Relaxed surfaces of K2GaInSeS3 (C2/c)

Miller indices refer to the conventional cell with roughly a = 10.8 Å, b = 10.9 Å, c = 15.1 Å, beta = 99.1°. A slab's termination, or an adsorbate's site, needn't be the most stable one. Unless it was free, the lattice is the bulk crystal's, which may come from another functional.

A (001) slab (4 Ga, 4 In, 8 K, 12 S and 4 Se atoms), relaxed in r2SCAN:
32
Lattice="7.7044 0 0 0.0434 7.7043 0 0 0 28.5958" pbc="T T F"
S 2.496 1.741 7.801
S 2.553 5.802 7.759
K 7.022 1.826 8.665
K 7.023 5.728 8.727
Ga 2.845 7.603 9.122
In 2.764 3.789 9.161
S 4.844 7.698 10.264
Se 4.99 3.631 10.457
Se 0.988 0.007 10.737
S 0.869 3.788 10.813
In 4.839 5.794 11.847
Ga 1.019 5.701 12.036
K 6.718 1.692 12.687
K 2.89 2.041 12.657
S 6.834 5.922 13.34
S 2.886 5.659 13.377
S 4.862 2.046 15.218
S 0.914 1.782 15.255
K 4.858 5.664 15.939
K 1.03 6.013 15.909
Ga 6.728 2.004 16.559
In 2.909 1.911 16.749
S 6.879 3.916 17.783
Se 6.76 7.698 17.859
Se 2.758 4.073 18.139
S 2.903 0.006 18.332
In 4.984 3.915 19.435
Ga 4.902 0.101 19.474
K 0.725 1.976 19.869
K 0.725 5.878 19.931
S 5.195 1.902 20.837
S 5.251 5.963 20.795

A (110) slab (8 Ga, 8 In, 16 K, 24 S and 8 Se atoms), relaxed in r2SCAN:
64
Lattice="7.7044 0 0 -1.7163 14.9601 0 0 0 29.9457" pbc="T T F"
Se 5.931 12.011 7.686
S 2.031 12.352 7.721
S 1.529 1.843 8.206
K 6.197 2.357 8.358
Ga 3.992 13.025 8.42
S -0.013 9.116 9.285
In 1.968 10.58 9.434
S 3.975 9.107 9.492
Ga 5.843 10.468 9.53
K 1.986 6.668 9.613
K 0.034 14.051 9.646
K 5.873 6.764 9.816
S 4.104 14.593 10.011
In 1.86 2.796 10.327
Se 4.075 4.185 10.392
S -0.007 4.454 10.703
S 5.986 11.428 11.603
Se 1.818 11.66 11.779
In 4.038 12.914 11.885
S 1.834 1.238 12.29
K 6.012 1.965 12.321
In 3.942 5.237 12.751
Ga 0.128 5.403 12.757
S 1.98 6.777 12.914
S 5.945 6.721 13.081
K 3.948 9.363 13.223
K 0.113 9.326 13.467
K -0.097 13.455 13.753
S 4.219 14.133 14.018
Ga 2.008 2.379 14.237
S 3.958 3.539 14.52
Se 0.105 3.836 14.552
Se 5.883 11.124 15.393
S 2.03 11.421 15.426
Ga 3.98 12.582 15.708
S 1.77 0.827 15.928
K 6.086 1.505 16.193
K 5.875 5.634 16.478
K 2.04 5.597 16.723
S 0.043 8.239 16.865
S 4.009 8.183 17.032
Ga 5.86 9.557 17.189
In 2.046 9.723 17.195
K -0.024 12.995 17.625
S 4.154 13.722 17.656
In 1.95 2.046 18.06
Se 4.17 3.3 18.166
S 0.002 3.532 18.343
S 5.996 10.506 19.243
Se 1.913 10.775 19.554
In 4.128 12.164 19.619
S 1.884 0.367 19.934
K 0.115 8.196 20.129
K 5.954 0.909 20.3
K 4.002 8.292 20.333
Ga 0.146 4.492 20.416
In 4.02 4.38 20.511
S 2.013 5.853 20.454
S 6.001 5.844 20.661
Ga 1.997 1.935 21.526
K -0.209 12.603 21.587
S 4.459 13.117 21.74
S 3.957 2.608 22.224
Se 0.057 2.949 22.259

A (11-2) slab (8 Ga, 8 In, 16 K, 24 S and 8 Se atoms), relaxed in r2SCAN with the first 22 atoms held:
64
Lattice="7.7044 0 0 -1.6295 20.2147 0 0 0 28.0015" pbc="T T F"
S 6.051 15.323 11.725
Se 1.94 15.632 11.679
S 0.075 11.997 11.808
S 4.074 12.044 11.921
Ga 4.085 19.202 13.444
K 5.938 10.024 13.488
K 5.956 4.485 13.603
Se 0.104 7.331 13.639
K 2.07 10.099 13.59
S 5.854 1.244 13.865
S 3.983 7.18 13.856
S 1.893 3.978 14.136
S 2.136 18.256 14.145
K 1.791 0.737 14.399
K 4.048 15.338 14.411
Se 6.014 18.106 14.363
K 0.181 15.412 14.513
Ga 2.033 6.235 14.557
S 2.044 13.393 16.08
S 6.043 13.439 16.194
Se 4.179 9.805 16.323
S 0.068 10.114 16.277
S 4.161 16.198 8.229
Ga 4.028 14.037 8.37
S 2.129 12.915 8.494
Se 6.002 12.825 8.639
K 0.073 15.607 8.773
K 0.187 10.136 9.128
K 4.032 10.174 9.273
Se 4.141 4.529 10.576
S 0.057 4.939 10.588
S 2.052 8.288 10.577
S 6.014 8.292 10.627
K 6.285 1.961 10.728
In 4.143 16.604 10.738
In 2.075 13.197 11.027
Ga 5.923 13.16 11.121
S 4.325 18.952 11.138
S 1.609 1.341 11.194
Ga 0.196 7.032 11.253
In 4.022 6.907 11.359
In 1.945 3.659 11.634
K 0.108 18.68 11.65
In 5.802 1.563 16.367
K 6.01 6.757 16.351
In 2.096 18.53 16.642
Ga 5.922 18.405 16.749
S 6.139 3.881 16.807
S 1.793 6.485 16.864
Ga 0.195 12.276 16.88
In 4.043 12.239 16.975
K 1.462 3.261 17.274
In 1.975 8.833 17.263
S -0.014 0.283 17.414
Se 3.607 0.693 17.425
S 0.104 17.145 17.375
S 4.066 17.149 17.425
K 2.086 15.263 18.728
K 5.931 15.301 18.874
K 6.045 9.83 19.228
Se 0.116 12.611 19.363
S 3.99 12.522 19.507
Ga 2.09 11.399 19.631
S 1.957 9.239 19.772

A (10-1) slab (12 Ga, 12 In, 24 K, 36 S and 12 Se atoms), relaxed in r2SCAN with the first 40 atoms held:
96
Lattice="10.865 0 0 0 17.1243 0 0 0 30.1445" pbc="T T F"
Ga 2.103 2.341 12.186
Ga 3.33 10.903 12.186
S 8.821 4.476 12.522
S 7.477 13.038 12.522
S 3.388 4.087 12.881
S 2.044 12.649 12.881
Ga 7.535 6.222 13.217
Ga 8.762 14.784 13.217
S 8.741 8.108 13.746
S 7.557 16.67 13.746
S 0.614 1.757 13.846
K 6.208 2.506 13.763
S 4.818 10.319 13.846
K 10.09 11.068 13.763
K 3.592 7.387 13.936
K 1.841 15.949 13.936
In 10.18 3.784 14.472
In 6.117 12.346 14.472
Se 0.979 5.638 15.072
Se 6.127 5.638 15.072
Se 4.453 14.2 15.072
Se 10.17 14.2 15.072
In 10.18 7.492 15.672
In 6.117 16.054 15.672
K 3.592 3.889 16.208
K 1.841 12.451 16.208
S 4.818 0.957 16.299
S 0.614 9.519 16.299
K 10.09 0.208 16.382
S 8.741 3.168 16.399
K 6.208 8.77 16.382
S 7.557 11.73 16.399
Ga 7.535 5.054 16.928
Ga 8.762 13.616 16.928
S 3.388 7.189 17.263
S 2.044 15.751 17.263
S 8.821 6.8 17.623
S 7.477 15.362 17.623
Ga 3.33 0.373 17.958
Ga 2.103 8.935 17.958
S 3.353 1.685 7.776
S 2.079 10.247 7.776
Ga 2.477 3.329 8.899
Ga 2.956 11.892 8.899
S 3.262 5.377 9.091
S 2.17 13.939 9.091
K 4.16 8.338 9.242
K 1.273 16.9 9.242
K 8.539 5.141 9.38
S 9.894 7.726 9.432
K 7.759 13.703 9.38
S 6.403 16.288 9.432
In 4.888 0.952 9.655
In 0.544 9.514 9.655
Se 0.602 2.933 10.261
Se 6.411 2.947 10.262
Se 4.83 11.495 10.261
Se 9.887 11.509 10.262
In 4.791 4.756 10.969
In 0.641 13.319 10.969
K 8.695 0.924 11.176
K 7.602 9.486 11.176
S 6.06 6.806 11.525
S 10.238 15.368 11.525
S 3.31 0.507 11.629
K 0.682 6.139 11.612
S 2.122 9.07 11.629
K 4.751 14.701 11.612
S 2.122 2.206 18.516
K 0.682 5.136 18.533
S 3.31 10.768 18.516
K 4.751 13.699 18.533
S 6.06 4.47 18.619
S 10.238 13.032 18.619
K 7.602 1.79 18.968
K 8.695 10.352 18.968
In 4.791 6.519 19.175
In 0.641 15.082 19.175
Se 0.602 8.343 19.884
Se 6.411 8.329 19.882
Se 4.83 16.905 19.884
Se 9.887 16.891 19.882
In 0.544 1.761 20.489
In 4.888 10.323 20.489
S 9.894 3.55 20.713
S 6.403 12.112 20.713
K 8.539 6.135 20.764
K 7.759 14.697 20.764
K 4.16 2.938 20.902
K 1.273 11.5 20.902
S 3.262 5.899 21.054
S 2.17 14.461 21.054
Ga 2.477 7.946 21.245
Ga 2.956 16.508 21.245
S 2.079 1.028 22.369
S 3.353 9.591 22.369
